Relaxed surfaces of ZnAlAsSe (R3m)

Miller indices refer to the conventional cell with roughly a = 4.0 Å, c = 19.4 Å. A slab's termination, or an adsorbate's site, needn't be the most stable one. Unless it was free, the lattice is the bulk crystal's, which may come from another functional.

A (11-20) slab with H added as an adsorbate (4 Al, 4 As, 1 H, 4 Se and 4 Zn atoms, net moment 1 μB), relaxed in RPBE with the first 8 atoms held:
17
Lattice="7.0868 0 0 -2.3644 6.6841 0 0 0 20.0801" pbc="T T F"
As 2.404 0.81 5.454
Se 4.569 4.177 5.572
Zn -2.105 6.581 6.197
Al 2.526 3.098 6.278
Al 3.356 0.089 7.626
Zn 5.801 3.405 7.624
Se 5.721 0.871 7.819
As 1.045 4.263 7.834
As 2.269 0.869 9.763
Se 4.549 4.226 9.774
Al 2.239 3.361 9.851
Zn 6.974 0.133 9.964
Zn -1.055 3.117 11.444
As 0.997 4.375 11.729
Al 3.447 0.213 11.887
Se 5.825 0.799 12.074
H 2.675 0.765 13.173

A (11-20) slab with H added as an adsorbate (4 Al, 4 As, 1 H, 4 Se and 4 Zn atoms, net moment 1 μB), relaxed in RPBE with the first 8 atoms held:
17
Lattice="7.0868 0 0 -2.3644 6.6841 0 0 0 20.0801" pbc="T T F"
As 2.404 0.81 5.454
Se 4.569 4.177 5.572
Zn -2.105 6.581 6.197
Al 2.526 3.098 6.278
Al 3.356 0.089 7.626
Zn 5.801 3.405 7.624
Se 5.721 0.871 7.819
As 1.045 4.263 7.834
As 2.266 0.869 9.772
Al 2.219 3.344 9.842
Se 4.533 4.222 9.782
Zn 6.976 0.124 9.968
Zn 5.987 3.097 11.436
As 0.972 4.345 11.767
Al 3.412 0.204 11.899
Se 5.812 0.785 12.094
H 1.619 3.751 13.012

A (11-20) slab with H added as an adsorbate (4 Al, 4 As, 1 H, 4 Se and 4 Zn atoms, net moment 1 μB), relaxed in RPBE with the first 8 atoms held:
17
Lattice="7.0868 0 0 -2.3644 6.6841 0 0 0 20.0801" pbc="T T F"
As 2.404 0.81 5.454
Se 4.569 4.177 5.572
Zn -2.105 6.581 6.197
Al 2.526 3.098 6.278
Al 3.356 0.089 7.626
Zn 5.801 3.405 7.624
Se 5.721 0.871 7.819
As 1.045 4.263 7.834
As 2.314 1.085 9.752
Se 4.655 4.214 9.833
H 2.368 5.647 9.831
Zn 0.045 0.097 9.992
Al 2.183 3.759 10.023
Al 1.607 6.479 11.047
Zn -0.981 3.049 11.445
Se 5.911 0.747 12.133
As 0.954 4.323 12.153

A (11-20) slab with H added as an adsorbate (4 Al, 4 As, 1 H, 4 Se and 4 Zn atoms), relaxed in RPBE with the first 8 atoms held:
17
Lattice="7.0868 0 0 -2.3644 6.6841 0 0 0 20.0801" pbc="T T F"
As 2.404 0.81 5.454
Se 4.569 4.177 5.572
Zn -2.105 6.581 6.197
Al 2.526 3.098 6.278
Al 3.356 0.089 7.626
Zn 5.801 3.405 7.624
Se 5.721 0.871 7.819
As 1.045 4.263 7.834
Se 4.53 4.243 9.706
As 2.264 0.912 9.773
Zn 6.989 0.103 9.949
Al 2.193 3.44 9.923
Al 1.481 6.489 11.294
Zn 5.45 3.274 11.831
Se 5.835 0.834 12.069
As 1.586 4.254 12.207
H -0.108 4.021 12.279

A (11-20) slab with H added as an adsorbate (4 Al, 4 As, 1 H, 4 Se and 4 Zn atoms, net moment 0.6 μB), relaxed in RPBE with the first 8 atoms held:
17
Lattice="7.0868 0 0 -2.3644 6.6841 0 0 0 20.0801" pbc="T T F"
As 2.404 0.81 5.454
Se 4.569 4.177 5.572
Zn -2.105 6.581 6.197
Al 2.526 3.098 6.278
Al 3.356 0.089 7.626
Zn 5.801 3.405 7.624
Se 5.721 0.871 7.819
As 1.045 4.263 7.834
Se 4.532 4.247 9.704
As 2.272 0.906 9.78
Al 2.203 3.433 9.912
Zn 6.991 0.106 9.951
Al 1.492 6.496 11.314
Zn 5.359 3.299 11.896
Se 5.849 0.843 12.075
H -0.071 4.026 12.194
As 1.573 4.235 12.2

A (11-20) slab (4 Al, 4 As, 4 Se and 4 Zn atoms), relaxed in RPBE with the first 8 atoms held:
16
Lattice="7.0868 0 0 -2.3644 6.6841 0 0 0 20.0801" pbc="T T F"
As 2.404 0.81 5.454
Se 4.569 4.177 5.572
Zn -2.105 6.581 6.197
Al 2.526 3.098 6.278
Al 3.356 0.089 7.626
Zn 5.801 3.405 7.624
Se 5.721 0.871 7.819
As 1.045 4.263 7.834
As 2.225 0.917 9.745
Se 4.536 4.213 9.76
Zn 6.979 0.061 9.953
Al 2.172 3.428 9.953
Al 1.346 6.44 11.303
Zn -0.922 3.244 11.383
Se 5.747 0.839 12.007
As 1.222 4.15 12.126
